Computed properties of Ca3SbBr2Cl (P4/mmm)

Ca3SbBr2Cl was built from Ca3SbBr3 (Pm-3m; itself a constructed crystal) by replacing 33.3% of the Br by Cl in an ordered pattern.

Method
Structure relaxed by r2SCAN in our DFT code. Also run on that structure: G0W0@HSE06 (VASP). Relaxed separately: PBEsol (our DFT code) and the machine-learned potential MACE-MPA-0.

Computing times, on virtual CPUs of a shared AMD EPYC server
Method | k-points | One run
r2SCAN (our DFT code) | 4×4×4 | 25 s on 1 CPU
PBEsol (our DFT code) | 4×4×4 | 15 s on 1 CPU
MGGAC (VASP) | 4×4×4 | not given
r2SCAN+D3(BJ) (our DFT code) | 4×4×4 | 18 s on 1 CPU
HSE06 (PySCF) | 2×2×2 | not given
DD-RSH-CAM (our DFT code) | 2×2×2 | 31 s on 1 CPU
G0W0@HSE06 (VASP) | 3×3×3 | not given
evGW0@PBEsol (VASP) | 3×3×3 | not given
G0W0+BSE (VASP) | 5×5×5 | not given
MACE-MPA-0 | n/a | under 1 s on 1 CPU
One run is the wall time to compute the 7-atom cell from scratch, at fixed geometry with those k-points, plus any analysis of its bands, orbitals and charges, which differs between methods. One run of DD-RSH-CAM (our DFT code) leaves out the run for its permittivity. The time of a method with +BSE in its name includes its semilocal bands and screening, but not the run whose gap it borrows.

The G0W0@HSE06 gap is rough, as its basis and k-mesh aren't fully converged. Spin-orbit coupling is left out of the properties listed below, though the crystal holds Sb. The formation energy's elemental references include the Br2 molecule.

Properties
Property | r2SCAN | G0W0@HSE06 | PBEsol | MACE-MPA-0
Band gap (eV) | 2.01 | 3.71 | 1.50 | n/a
Formation energy (eV/atom) | −2.069 | n/a | −1.835 | −1.856
Volume per atom (Å³) | 31.68 | n/a | 30.59 | 32.28
Mean static permittivity | 18.6 | n/a | n/a | n/a
Bulk modulus (GPa) | n/a | n/a | 34 | 33
Harmonic-mean electron mass (m_e) | 0.419 | n/a | 0.374 | n/a

In r2SCAN the gap is direct; the valence edge is mainly Sb p; the conduction edge is mainly Ca d. The self-consistent evGW0@PBEsol in the program VASP gives a band gap of 3.64 eV. Excitons were added by the Bethe-Salpeter equation (G0W0+BSE, in VASP), on r2SCAN bands moved rigidly to the gap of G0W0@HSE06. The equation's k-mesh and limited bands can put its refractive index 5% off, or 10% near the absorption edge. Too narrow a borrowed gap puts the excitons too low by as much, and an index too high. In G0W0+BSE, the mean refractive index at 589 nm is 2.16.

Stability
At 0 K, r2SCAN finds no imaginary vibration at the zone centre, though MACE-MPA-0 finds a vibration that is very soft or unstable.

Structure
Tetragonal, P4/mmm (No. 123), with a = 6.021 Å, c = 6.118 Å
Ca 1c (1/2, 1/2, 0), 2e (0, 1/2, 1/2)
Cl 1b (0, 0, 1/2)
Br 2f (0, 1/2, 0)
Sb 1d (1/2, 1/2, 1/2)